Relaxed crystal structures

Pd5TlS (P4/mmm), relaxed in r2SCAN:
{"group": "P4/mmm", "cell": {"a": 4.009, "c": 7.026}, "sites": [["Pd", "1a", 0, 0, 0], ["Pd", "4i", 0, 0.5, 0.296], ["Tl", "1c", 0.5, 0.5, 0], ["S", "1b", 0, 0, 0.5]]}

PdTlAs (C2/m), relaxed in r2SCAN:
{"group": "C2/m", "cell": {"a": 5.809, "b": 6.866, "c": 7.188, "beta": 92.7}, "sites": [["Pd", "4g", 0, 0.2036, 0], ["Tl", "4i", 0.2384, 0, 0.3466], ["As", "4i", 0.3037, 0, 0.8564]]}

PdTlAs (P4/nmm), relaxed in r2SCAN:
{"group": "P4/nmm", "origin": 1, "cell": {"a": 4.365, "c": 7.406}, "sites": [["Pd", "2a", 0, 0, 0], ["As", "2c", 0, 0.5, 0.1683], ["Tl", "2c", 0, 0.5, 0.6593]]}

Pd3Tl2Se2 (R-3m), relaxed in r2SCAN:
{"group": "R-3m", "cell": {"a": 5.844, "c": 15.101}, "sites": [["Pd", "9d", 0.5, 0, 0.5], ["Tl", "3a", 0, 0, 0], ["Tl", "3b", 0, 0, 0.5], ["Se", "6c", 0, 0, 0.2854]]}
